Relaxed point defects in NiIr3 (I4/mmm)

Each is one defect in a periodic cell, named by the atoms that it adds and removes. Nearby atoms may have rearranged, and its site needn't be the most stable one. Unless it was free, the lattice is the bulk crystal's, which may come from another functional.

Pb in place of one Ni atom (Ir48Ni15Pb, net moment 16.4 μB), relaxed in r2SCAN:
64
Lattice="7.5373 7.5373 0 0 -7.5373 7.5613 15.0746 -15.0746 15.1227" pbc="T T T"
Pb 0 0 0
Ir 1.957 1.957 0
Ni 3.769 3.769 0
Ir 5.581 5.581 0
Ir 0 -3.769 3.781
Ir 3.769 -3.769 3.781
Ni 1.886 -1.886 3.783
Ir 3.769 0 3.781
Ni 5.651 1.886 3.778
Ir 7.537 -1.932 5.611
Ir 5.606 0 5.611
Ir 9.469 0 5.611
Ir 7.537 1.932 5.611
Ir 1.886 -3.759 5.661
Ir 5.651 -3.779 5.661
Ir 3.759 -1.886 5.661
Ir 11.316 1.886 5.661
Ni 3.779 -7.537 7.561
Ni 7.537 -7.537 7.561
Ir 5.658 -5.658 7.561
Ir 9.417 -5.658 7.561
Ni 7.537 -3.779 7.561
Ni 11.306 -3.769 7.561
Ir 9.494 -1.957 7.561
Ir 13.195 -1.88 7.561
Ir 7.537 -9.418 9.449
Ir 5.656 -7.537 9.449
Ir 9.418 -7.537 9.449
Ir 7.537 -5.656 9.449
Ir 3.779 -9.424 9.461
Ir 11.296 -5.651 9.461
Ir 9.424 -3.779 9.461
Ir 13.188 -3.759 9.461
Ir 7.537 -11.306 11.342
Ir 11.306 -11.306 11.342
Ni 5.651 -9.423 11.339
Ni 9.423 -9.423 11.339
Ni 13.189 -9.423 11.345
Ir 7.537 -7.537 11.334
Ir 11.306 -7.537 11.342
Ir 15.075 -7.537 11.35
Ni 9.423 -5.651 11.339
Ni 13.189 -5.651 11.345
Ni 16.961 -5.651 11.345
Ir 7.537 -13.194 13.235
Ir 9.424 -11.316 13.223
Ir 13.188 -11.296 13.223
Ir 11.316 -9.424 13.223
Ir 15.075 -9.418 13.235
Ir 13.194 -7.537 13.235
Ir 16.956 -7.537 13.235
Ir 18.833 -5.651 13.223
Ni 11.296 -15.075 15.123
Ir 13.118 -13.118 15.123
Ni 15.075 -11.296 15.123
Ir 16.954 -9.417 15.123
Ir 11.296 -16.961 17.023
Ir 18.853 -13.188 17.023
Ir 16.961 -11.296 17.023
Ir 20.725 -11.316 17.023
Ir 15.075 -17.006 17.073
Ir 13.143 -15.075 17.073
Ir 17.006 -15.075 17.073
Ir 15.075 -13.143 17.073

Pb in place of one Ir atom (Ir47Ni16Pb, net moment 17.7 μB), relaxed in r2SCAN:
64
Lattice="7.5373 7.5373 0 0 -7.5373 7.5613 15.0746 -15.0746 15.1227" pbc="T T T"
Ir 0.004 -1.883 1.889
Ir 1.942 -0.051 1.892
Ir 3.773 1.887 1.894
Ir 5.664 3.763 1.892
Ir 0.004 -3.775 3.788
Ir 3.759 -3.762 3.787
Ni 1.89 -1.892 3.785
Ni 5.655 -1.872 3.785
Ir 3.786 -0.002 3.787
Ir 7.541 0.011 3.788
Ni 5.664 1.887 3.784
Ni 9.419 1.887 3.785
Ir 5.655 -3.767 5.667
Ir 3.773 -1.882 5.672
Ir 7.541 -1.878 5.683
Ir 9.425 0 5.678
Ir 11.314 1.887 5.662
Ir 1.969 -5.651 7.528
Ni 7.542 -0.05 7.522
Ni 7.541 -7.528 7.56
Ir 5.665 -5.651 7.557
Ni 3.783 -3.764 7.56
Ni 7.541 -3.773 7.56
Ni 11.299 -3.765 7.56
Ir 5.653 -1.896 7.557
Ir 9.43 -1.896 7.557
Ir 13.19 -1.868 7.557
Ni 11.32 0 7.56
Ir 3.772 -9.419 9.453
Ir 7.541 -9.419 9.451
Ir 5.665 -7.528 9.453
Ir 9.418 -7.528 9.453
Ir 7.541 -5.651 9.453
Ir 11.309 -5.651 9.456
Ir 9.418 -3.774 9.453
Ir 13.14 -3.713 9.453
Ir 11.323 -11.3 11.349
Ni 9.427 -9.409 11.346
Ir 11.296 -7.54 11.349
Ir 7.541 -11.224 11.378
Ni 13.142 -5.65 11.384
Ni 17.015 -5.651 11.384
Ir 9.427 -11.305 13.228
Ir 13.195 -11.302 13.24
Ir 11.31 -9.42 13.234
Ir 15.079 -9.424 13.244
Ir 13.192 -7.534 13.228
Ir 16.965 -7.534 13.228
Ir 15.078 -5.651 13.217
Ir 18.843 -5.651 13.224
Ir 9.417 -13.188 15.119
Ir 13.114 -13.188 15.09
Ni 15.079 -11.252 15.084
Ir 16.967 -9.406 15.119
Ni 18.836 -7.537 15.121
Ir 11.31 -16.957 17.015
Ir 13.141 -15.126 17.014
Pb 15.078 -13.188 17.014
Ir 17.017 -11.25 17.014
Ni 13.193 -16.967 18.908
Ir 15.078 -15.153 18.939
Ir 15.079 -20.726 20.813
Ir 16.962 -18.839 20.8
Ir 20.733 -15.074 20.801
